Relaxed surfaces of Nb5C4H (I4/m)

Miller indices refer to the conventional cell with roughly a = 7.0 Å, c = 4.4 Å. A slab's termination, or an adsorbate's site, needn't be the most stable one. Unless it was free, the lattice is the bulk crystal's, which may come from another functional.

A (001) slab with H added as an adsorbate (16 C, 5 H and 20 Nb atoms), relaxed in r2SCAN with the first 20 atoms held:
41
Lattice="7.043 0 0 0 7.043 0 0 0 21.4948" pbc="T T F"
C 4.258 1.395 6.057
C 1.395 2.785 6.057
C 5.648 4.258 6.057
C 2.785 5.648 6.057
H 0 0 6.28
Nb 2.224 0.776 6.27
Nb 6.267 2.224 6.27
Nb 3.521 3.521 6.252
Nb 0.776 4.819 6.27
Nb 4.819 6.267 6.27
C 2.125 0.682 8.349
C 6.361 2.125 8.349
C 0.682 4.918 8.349
C 4.918 6.361 8.349
Nb 0 0 8.407
Nb 4.241 1.403 8.425
Nb 1.403 2.802 8.425
H 3.521 3.521 8.413
Nb 5.64 4.241 8.425
Nb 2.802 5.64 8.425
H 0.001 0 10.424
Nb 2.154 0.738 10.576
C 4.213 1.394 10.639
Nb 6.305 2.154 10.576
C 1.394 2.83 10.638
Nb 3.522 3.521 10.584
C 5.649 4.213 10.639
Nb 0.738 4.889 10.577
C 2.831 5.649 10.638
Nb 4.889 6.305 10.577
Nb 4.307 1.292 12.734
Nb 1.293 2.737 12.733
H 3.522 3.521 12.719
Nb 5.751 4.306 12.734
Nb 2.738 5.75 12.733
C 2.135 0.735 12.944
C 6.309 2.133 12.944
C 0.736 4.909 12.945
C 4.911 6.307 12.945
Nb 0.001 7.042 12.978
H 0.001 7.042 14.764

A (001) slab with H added as an adsorbate (16 C, 5 H and 20 Nb atoms), relaxed in r2SCAN with the first 20 atoms held:
41
Lattice="7.043 0 0 0 7.043 0 0 0 21.4948" pbc="T T F"
C 4.258 1.395 6.057
C 1.395 2.785 6.057
C 5.648 4.258 6.057
C 2.785 5.648 6.057
H 0 0 6.28
Nb 2.224 0.776 6.27
Nb 6.267 2.224 6.27
Nb 3.521 3.521 6.252
Nb 0.776 4.819 6.27
Nb 4.819 6.267 6.27
C 2.125 0.682 8.349
C 6.361 2.125 8.349
C 0.682 4.918 8.349
C 4.918 6.361 8.349
Nb 0 0 8.407
Nb 4.241 1.403 8.425
Nb 1.403 2.802 8.425
H 3.521 3.521 8.413
Nb 5.64 4.241 8.425
Nb 2.802 5.64 8.425
H 7.038 7.034 10.543
Nb 2.132 0.718 10.57
Nb 6.315 2.129 10.563
C 1.386 2.839 10.635
Nb 3.519 3.528 10.592
Nb 0.712 4.929 10.567
C 2.833 5.65 10.638
Nb 4.932 6.314 10.572
C 4.214 1.394 10.67
C 5.639 4.207 10.668
H 3.286 3.701 12.511
Nb 1.313 2.743 12.7
Nb 2.744 5.761 12.713
Nb 0.015 7.024 12.746
Nb 4.307 1.335 12.76
C 6.394 2.073 12.833
Nb 5.693 4.256 12.774
C 2.131 0.746 12.943
C 0.71 4.907 12.933
C 4.909 6.322 12.936
H 4.522 3.049 13.889

A (001) slab with NH2 added as an adsorbate (16 C, 6 H, 1 N and 20 Nb atoms), relaxed in r2SCAN with the first 20 atoms held:
43
Lattice="7.043 0 0 0 7.043 0 0 0 21.4948" pbc="T T F"
C 4.258 1.395 6.057
C 1.395 2.785 6.057
C 5.648 4.258 6.057
C 2.785 5.648 6.057
H 0 0 6.28
Nb 2.224 0.776 6.27
Nb 6.267 2.224 6.27
Nb 3.521 3.521 6.252
Nb 0.776 4.819 6.27
Nb 4.819 6.267 6.27
C 2.125 0.682 8.349
C 6.361 2.125 8.349
C 0.682 4.918 8.349
C 4.918 6.361 8.349
Nb 0 0 8.407
Nb 4.241 1.403 8.425
Nb 1.403 2.802 8.425
H 3.521 3.521 8.413
Nb 5.64 4.241 8.425
Nb 2.802 5.64 8.425
H 0.009 7.036 10.493
Nb 2.119 0.709 10.566
C 4.2 1.387 10.628
Nb 6.321 2.144 10.577
C 1.398 2.835 10.633
Nb 3.519 3.526 10.6
Nb 0.732 4.925 10.576
Nb 4.905 6.308 10.566
C 5.65 4.215 10.669
C 2.834 5.64 10.672
H 3.294 3.254 12.569
Nb 4.296 1.311 12.694
Nb 1.268 2.728 12.71
Nb 0.011 0.019 12.759
Nb 5.71 4.304 12.796
Nb 2.762 5.695 12.815
C 4.981 6.409 12.803
C 2.13 0.691 12.941
C 0.704 4.902 12.946
C 6.281 2.127 12.965
N 4.032 4.591 14.354
H 3.642 3.784 14.831
H 4.355 5.243 15.065

A (001) slab with NH2 added as an adsorbate (16 C, 6 H, 1 N and 20 Nb atoms), relaxed in r2SCAN with the first 20 atoms held:
43
Lattice="7.043 0 0 0 7.043 0 0 0 21.4948" pbc="T T F"
C 4.258 1.395 6.057
C 1.395 2.785 6.057
C 5.648 4.258 6.057
C 2.785 5.648 6.057
H 0 0 6.28
Nb 2.224 0.776 6.27
Nb 6.267 2.224 6.27
Nb 3.521 3.521 6.252
Nb 0.776 4.819 6.27
Nb 4.819 6.267 6.27
C 2.125 0.682 8.349
C 6.361 2.125 8.349
C 0.682 4.918 8.349
C 4.918 6.361 8.349
Nb 0 0 8.407
Nb 4.241 1.403 8.425
Nb 1.403 2.802 8.425
H 3.521 3.521 8.413
Nb 5.64 4.241 8.425
Nb 2.802 5.64 8.425
H 0 0 10.392
Nb 2.167 0.746 10.573
C 4.222 1.39 10.633
Nb 6.303 2.166 10.578
C 1.392 2.826 10.632
Nb 3.521 3.521 10.594
C 5.651 4.217 10.632
Nb 0.74 4.877 10.578
C 2.821 5.653 10.633
Nb 4.876 6.297 10.573
Nb 4.315 1.285 12.721
Nb 1.295 2.728 12.726
H 3.521 3.521 12.692
Nb 5.748 4.315 12.726
Nb 2.728 5.758 12.721
C 2.133 0.742 12.928
C 4.91 6.301 12.928
C 6.31 2.117 12.97
C 0.733 4.926 12.97
Nb 0 0 13.28
N 0 0 15.27
H 6.74 0.773 15.845
H 0.303 6.27 15.845

A (001) slab (16 C, 4 H and 20 Nb atoms), relaxed in r2SCAN with the first 20 atoms held:
40
Lattice="7.043 0 0 0 7.043 0 0 0 21.4948" pbc="T T F"
C 4.258 1.395 6.057
C 1.395 2.785 6.057
C 5.648 4.258 6.057
C 2.785 5.648 6.057
H 0 0 6.28
Nb 2.224 0.776 6.27
Nb 6.267 2.224 6.27
Nb 3.521 3.521 6.252
Nb 0.776 4.819 6.27
Nb 4.819 6.267 6.27
C 2.125 0.682 8.349
C 6.361 2.125 8.349
C 0.682 4.918 8.349
C 4.918 6.361 8.349
Nb 0 0 8.407
Nb 4.241 1.403 8.425
Nb 1.403 2.802 8.425
H 3.521 3.521 8.413
Nb 5.64 4.241 8.425
Nb 2.802 5.64 8.425
H 0.001 0 10.54
Nb 2.12 0.72 10.571
C 4.205 1.396 10.646
Nb 6.323 2.121 10.571
C 1.396 2.838 10.646
Nb 3.522 3.522 10.584
C 5.647 4.205 10.646
Nb 0.72 4.922 10.571
C 2.838 5.647 10.646
Nb 4.922 6.323 10.571
Nb 4.297 1.298 12.726
Nb 1.298 2.746 12.726
H 3.521 3.522 12.711
Nb 5.744 4.297 12.726
Nb 2.746 5.744 12.726
Nb 0 0 12.752
C 2.126 0.735 12.938
C 6.308 2.126 12.938
C 0.735 4.916 12.938
C 4.917 6.308 12.938
